Relaxed structures: Im-3m Na(110) on I4/mcm Ta2Ni(110)

8 cells of Na(110) on 5 of Ta2Ni(110), with [001] along [1-10]; the film is strained by +4.2% and +2.1% in the plane and −2.7% along its normal. The learned potential PET-MAD placed the film on the substrate, for up to three pairs of terminations. DFT then relaxed up to 6 Å on each side of the interface, with the rest of the substrate held and the rest of the film rigid, and the same atoms of each slab alone.

The interface (Na32Ni30Ta60), relaxed in r2SCAN+rVV10:
122
Lattice="0 8.721 0 -12.0784 4.3605 0 0 0 35.84" pbc="T T F"
Ta -7.247 3.518 7.009
Ta -2.415 3.518 7.009
Ta -9.661 5.21 7.008
Ta -4.829 5.21 7.008
Ta -9.662 7.878 7.009
Ta -4.831 7.878 7.009
Ta 0 7.878 7.009
Ta -12.076 9.57 7.008
Ta -7.245 9.57 7.008
Ta -2.414 9.57 7.008
Ta -4.831 2.183 8.023
Ta 0 2.183 8.023
Ta -7.246 6.543 8.023
Ta -2.415 6.543 8.023
Ta -9.662 10.904 8.023
Ni -10.869 4.361 9.051
Ni -8.454 4.36 9.051
Ni -6.038 4.361 9.051
Ni -3.623 4.36 9.051
Ni -1.207 4.361 9.051
Ni -10.87 8.72 9.051
Ni -8.454 8.722 9.051
Ni -6.039 8.72 9.051
Ni -3.622 8.722 9.051
Ni -1.207 8.72 9.051
Ta -2.418 2.181 9.77
Ta -9.665 6.541 9.77
Ta -4.833 6.541 9.77
Ta -0.002 6.541 9.77
Ta -7.249 10.902 9.77
Ta 0.001 0.805 11.203
Ta -9.664 3.561 11.204
Ta -4.832 3.561 11.204
Ta -0.001 3.56 11.204
Ta -7.246 5.166 11.203
Ta -2.415 5.166 11.203
Ta -7.248 7.921 11.204
Ta -2.417 7.921 11.204
Ta -9.662 9.526 11.203
Ta -4.831 9.526 11.203
Ta -2.416 2.18 12.551
Ta -9.663 6.541 12.551
Ta -4.831 6.541 12.551
Ta 0 6.541 12.551
Ta -7.247 10.901 12.551
Ni -10.87 4.361 13.345
Ni -8.455 4.361 13.345
Ni -6.039 4.361 13.345
Ni -3.624 4.361 13.345
Ni -1.208 4.36 13.345
Ni -10.87 8.721 13.345
Ni -8.455 8.721 13.345
Ni -6.039 8.721 13.345
Ni -3.624 8.721 13.345
Ni -1.208 8.721 13.345
Ta -4.829 2.179 14.127
Ta 0 2.179 14.131
Ta -7.248 6.54 14.129
Ta -2.417 6.54 14.128
Ta -9.662 10.901 14.126
Ta -7.245 3.565 15.528
Ta -2.415 3.567 15.538
Ta -9.663 5.149 15.538
Ta -4.831 5.149 15.536
Ta 0.001 5.15 15.525
Ta -9.664 7.926 15.54
Ta -4.834 7.925 15.531
Ta -0.001 7.927 15.533
Ta -7.247 9.511 15.533
Ta -2.414 9.509 15.54
Ta -4.806 2.184 16.864
Ta -12.077 6.522 16.873
Ta -7.268 6.544 16.867
Ta -2.435 6.541 16.863
Ta -9.647 10.897 16.858
Ni -10.861 4.343 17.788
Ni -8.464 4.342 17.751
Ni -6.059 4.357 17.78
Ni -3.622 4.362 17.787
Ni -1.213 4.359 17.776
Ni -10.867 8.719 17.776
Ni -8.456 8.723 17.791
Ni -6.017 8.72 17.773
Ni -3.617 8.706 17.758
Ni -1.216 8.703 17.794
Ta -4.869 6.513 18.244
Ta -0.003 6.519 18.195
Ta -7.213 10.876 18.23
Ta -2.394 2.186 18.261
Ta -9.677 6.549 18.266
Na -4.883 3.428 20.244
Na -2.411 5.785 20.248
Na -9.661 10.212 20.238
Na -12.073 7.804 20.303
Na -7.152 7.919 20.262
Na -12.016 4.549 20.428
Na -7.977 4.702 20.442
Na -3.888 8.959 20.49
Na -2.851 3.255 23.103
Na -5.74 5.76 23.064
Na -9.182 7.601 23.081
Na -6.231 10.086 23.096
Na -12.042 10.095 23.159
Na -9.099 3.491 23.4
Na -12.056 5.655 23.533
Na -2.876 7.829 23.458
Na -2.988 1.275 26.201
Na -6.008 3.455 26.201
Na -9.027 5.636 26.201
Na -2.988 5.636 26.201
Na -12.047 7.816 26.201
Na -6.008 7.816 26.201
Na -9.027 9.996 26.201
Na -12.047 12.176 26.201
Na -9.027 3.459 29.076
Na -2.988 3.46 29.076
Na -12.047 5.64 29.076
Na -6.007 5.64 29.076
Na -9.027 7.82 29.076
Na -2.988 7.82 29.076
Na -12.047 10 29.076
Na -6.007 10 29.076

The strained slab of Im-3m Na(110) alone (Na32), relaxed in r2SCAN+rVV10:
32
Lattice="0 8.721 0 -12.0784 4.3605 0 0 0 21.6" pbc="T T F"
Na -3.002 1.226 6.529
Na -6.021 3.418 6.512
Na -9.034 5.597 6.516
Na -2.998 5.595 6.512
Na -12.06 7.768 6.509
Na -6.014 7.779 6.511
Na -9.037 9.957 6.516
Na -12.053 12.131 6.508
Na -9.051 3.418 9.339
Na -3.005 3.42 9.341
Na -12.06 5.596 9.333
Na -6.027 5.594 9.332
Na -9.045 7.776 9.34
Na -3.002 7.772 9.343
Na -12.055 9.954 9.331
Na -6.032 9.961 9.336
Na -2.999 1.239 12.217
Na -6.018 3.419 12.217
Na -9.038 5.6 12.217
Na -2.999 5.6 12.217
Na -12.058 7.78 12.217
Na -6.018 7.78 12.217
Na -9.038 9.96 12.217
Na -12.058 12.14 12.217
Na -9.038 3.423 15.092
Na -2.999 3.423 15.092
Na -12.057 5.604 15.092
Na -6.018 5.604 15.092
Na -9.038 7.784 15.092
Na -2.999 7.784 15.092
Na -12.057 9.964 15.092
Na -6.018 9.964 15.092

The interface (Na32Ni30Ta60), relaxed in r2SCAN+rVV10:
122
Lattice="0 8.721 0 -12.0784 4.3605 0 0 0 35.84" pbc="T T F"
Ta -2.418 2.184 6.889
Ta -9.665 6.545 6.889
Ta -4.834 6.545 6.889
Ta -0.003 6.544 6.889
Ta -7.25 10.905 6.889
Ni -10.873 4.362 7.345
Ni -8.457 4.363 7.344
Ni -6.042 4.362 7.345
Ni -3.626 4.363 7.344
Ni -1.211 4.362 7.345
Ni -10.873 8.724 7.344
Ni -8.458 8.723 7.345
Ni -6.042 8.724 7.344
Ni -3.626 8.723 7.345
Ni -1.21 8.724 7.344
Ta -4.833 2.182 8.222
Ta -0.002 2.182 8.222
Ta -7.249 6.543 8.222
Ta -2.418 6.543 8.222
Ta -9.665 10.903 8.222
Ta -7.252 3.567 9.556
Ta -2.42 3.567 9.556
Ta -9.665 5.156 9.554
Ta -4.833 5.156 9.554
Ta -0.002 5.156 9.554
Ta -9.667 7.928 9.556
Ta -4.836 7.928 9.556
Ta -0.005 7.928 9.556
Ta -7.249 9.516 9.554
Ta -2.418 9.516 9.554
Ta -4.831 2.181 10.932
Ta 0 2.181 10.932
Ta -7.247 6.542 10.932
Ta -2.415 6.542 10.932
Ta -9.662 10.902 10.932
Ni -10.87 4.361 11.702
Ni -8.455 4.361 11.702
Ni -6.039 4.361 11.702
Ni -3.624 4.361 11.702
Ni -1.208 4.36 11.702
Ni -10.87 8.721 11.702
Ni -8.455 8.721 11.702
Ni -6.039 8.721 11.702
Ni -3.624 8.721 11.702
Ni -1.208 8.721 11.702
Ta -2.416 2.18 12.496
Ta -9.663 6.541 12.496
Ta -4.831 6.541 12.496
Ta 0 6.541 12.496
Ta -7.247 10.901 12.496
Ta -9.665 3.57 13.878
Ta -4.832 3.564 13.873
Ta 0 3.564 13.874
Ta -12.077 5.151 13.879
Ta -7.246 5.157 13.876
Ta -2.413 5.158 13.873
Ta -7.247 7.932 13.879
Ta -2.415 7.935 13.882
Ta -9.662 9.517 13.876
Ta -4.831 9.511 13.879
Ta -2.415 2.173 15.307
Ta -9.664 6.546 15.301
Ta -4.83 6.55 15.299
Ta -12.076 10.906 15.303
Ta -7.247 10.906 15.306
Ni -10.863 4.364 16.047
Ni -8.446 4.364 16.029
Ni -6.03 4.366 16.029
Ni -3.621 4.358 16.011
Ni -1.21 4.357 16.023
Ni -10.878 8.727 16.027
Ni -8.462 8.73 16.038
Ni -6.045 8.729 16.043
Ni -1.204 8.723 16.05
Ni -3.625 8.725 16.057
Ta -4.831 2.166 17.045
Ta 0 2.167 17.043
Ta -7.244 6.556 17.026
Ta -2.415 6.559 17.021
Ta -9.662 10.913 17.045
Ta -2.425 3.523 18.105
Ta -7.191 3.571 18.125
Ta -9.62 5.2 18.117
Ta -4.789 5.192 18.108
Ta -0.047 5.184 18.118
Ta -9.706 7.928 18.119
Ta -4.853 7.892 18.144
Ta -7.284 9.564 18.134
Ta -12.055 12.245 18.146
Ta -2.41 9.533 18.167
Na -11.869 5.961 20.325
Na -2.409 6.769 20.274
Na -7.53 6.96 20.256
Na -4.982 10.334 20.326
Na -9.338 11.431 20.294
Na -5.631 4.675 21.077
Na -11.091 9.056 21.053
Na -2.316 3.425 21.184
Na -8.544 5.119 23.228
Na -5.278 7.489 23.169
Na -2.378 9.414 23.189
Na -8.223 9.513 23.166
Na -11.561 11.837 23.19
Na -5.321 2.895 23.817
Na -2.376 5.324 23.781
Na -11.475 7.265 23.798
Na -2.369 2.99 26.442
Na -11.428 5.171 26.442
Na -5.389 5.171 26.442
Na -8.408 7.351 26.442
Na -2.369 7.351 26.442
Na -11.428 9.531 26.442
Na -5.389 9.531 26.442
Na -8.408 11.711 26.442
Na -5.388 2.994 29.316
Na -8.408 5.175 29.316
Na -2.369 5.175 29.316
Na -11.428 7.355 29.316
Na -5.388 7.355 29.316
Na -8.408 9.535 29.316
Na -2.369 9.535 29.316
Na -11.428 11.715 29.316

The interface (Na32Ni30Ta60), relaxed in r2SCAN+rVV10:
122
Lattice="0 8.721 0 -12.0784 4.3605 0 0 0 35.84" pbc="T T F"
Ta -4.829 2.179 6.682
Ta -12.075 6.54 6.682
Ta -7.244 6.54 6.682
Ta -2.413 6.54 6.682
Ta -9.66 10.9 6.682
Ta -7.245 3.587 7.815
Ta -2.413 3.587 7.815
Ta -9.659 5.128 7.814
Ta -4.827 5.128 7.814
Ta -9.66 7.947 7.815
Ta -4.829 7.947 7.815
Ta -12.075 9.489 7.814
Ta -7.243 9.489 7.814
Ta -2.412 9.489 7.814
Ta -12.076 12.307 7.815
Ta -4.833 2.18 9.228
Ta -0.001 2.18 9.228
Ta -7.248 6.54 9.228
Ta -2.417 6.54 9.228
Ta -9.664 10.9 9.228
Ni -10.867 4.361 9.974
Ni -8.453 4.358 9.973
Ni -6.036 4.361 9.974
Ni -3.621 4.358 9.973
Ni -1.205 4.361 9.974
Ni -10.868 8.719 9.973
Ni -8.452 8.721 9.974
Ni -6.037 8.719 9.973
Ni -3.62 8.721 9.974
Ni -1.206 8.719 9.973
Ta -2.415 2.181 10.809
Ta -9.662 6.541 10.809
Ta -4.831 6.541 10.809
Ta 0.001 6.541 10.809
Ta -7.246 10.902 10.809
Ta 0 0.794 12.159
Ta -9.663 3.567 12.159
Ta -4.831 3.567 12.159
Ta 0 3.567 12.159
Ta -7.247 5.154 12.159
Ta -2.416 5.154 12.159
Ta -7.247 7.927 12.159
Ta -2.416 7.927 12.159
Ta -9.663 9.515 12.159
Ta -4.831 9.515 12.159
Ta -2.416 2.18 13.545
Ta -9.663 6.541 13.545
Ta -4.831 6.541 13.545
Ta 0 6.541 13.545
Ta -7.247 10.901 13.545
Ni -10.87 4.362 14.332
Ni -8.449 4.363 14.334
Ni -6.036 4.362 14.34
Ni -3.627 4.362 14.341
Ni -1.214 4.363 14.333
Ni -10.871 8.723 14.332
Ni -8.451 8.718 14.339
Ni -6.036 8.72 14.345
Ni -3.627 8.72 14.348
Ni -1.211 8.718 14.337
Ta -4.832 2.186 15.121
Ta -0.006 2.183 15.098
Ta -7.24 6.538 15.121
Ta -2.422 6.537 15.122
Ta -9.658 10.904 15.099
Ta -7.236 3.569 16.499
Ta -2.429 3.569 16.499
Ta -9.649 5.165 16.471
Ta -4.831 5.155 16.519
Ta -0.015 5.165 16.473
Ta -9.678 7.926 16.479
Ta -4.833 7.921 16.524
Ta -7.249 9.52 16.494
Ta -2.414 9.519 16.492
Ta -12.065 12.285 16.481
Ta -4.837 2.216 17.846
Ta -0.042 2.204 17.772
Ta -7.225 6.504 17.842
Ta -2.432 6.499 17.842
Ta -9.623 10.923 17.773
Ni -10.853 4.443 18.581
Ni -8.49 4.371 18.639
Ni -1.173 4.37 18.642
Ni -8.497 8.638 18.586
Ni -1.17 8.645 18.588
Ni -10.889 8.804 18.584
Ni -6.069 8.776 18.623
Ni -3.598 8.774 18.613
Ni -6.062 4.335 18.69
Ni -3.604 4.332 18.691
Na -4.823 6.78 20.225
Na -10.158 6.79 20.34
Na -11.623 11.141 20.32
Na -1.936 1.876 20.373
Na -7.768 10.59 20.392
Na -4.85 2.978 21.065
Na -2.153 5.212 21.182
Na -7.521 5.255 21.169
Na -10.834 5.077 23.401
Na -4.905 9.3 23.427
Na -11.004 9.461 23.421
Na -1.81 7.639 23.538
Na -7.971 7.606 23.592
Na -7.877 2.931 23.831
Na -1.882 2.91 23.842
Na -4.864 5.272 23.806
Na -1.874 0.83 26.632
Na -4.894 3.01 26.632
Na -7.913 5.191 26.632
Na -1.874 5.191 26.632
Na -10.933 7.371 26.632
Na -4.894 7.371 26.632
Na -7.913 9.551 26.632
Na -10.933 11.731 26.632
Na -7.913 3.014 29.506
Na -1.874 3.014 29.506
Na -10.933 5.195 29.506
Na -4.893 5.195 29.506
Na -7.913 7.375 29.506
Na -1.874 7.375 29.506
Na -10.933 9.555 29.506
Na -4.893 9.555 29.506
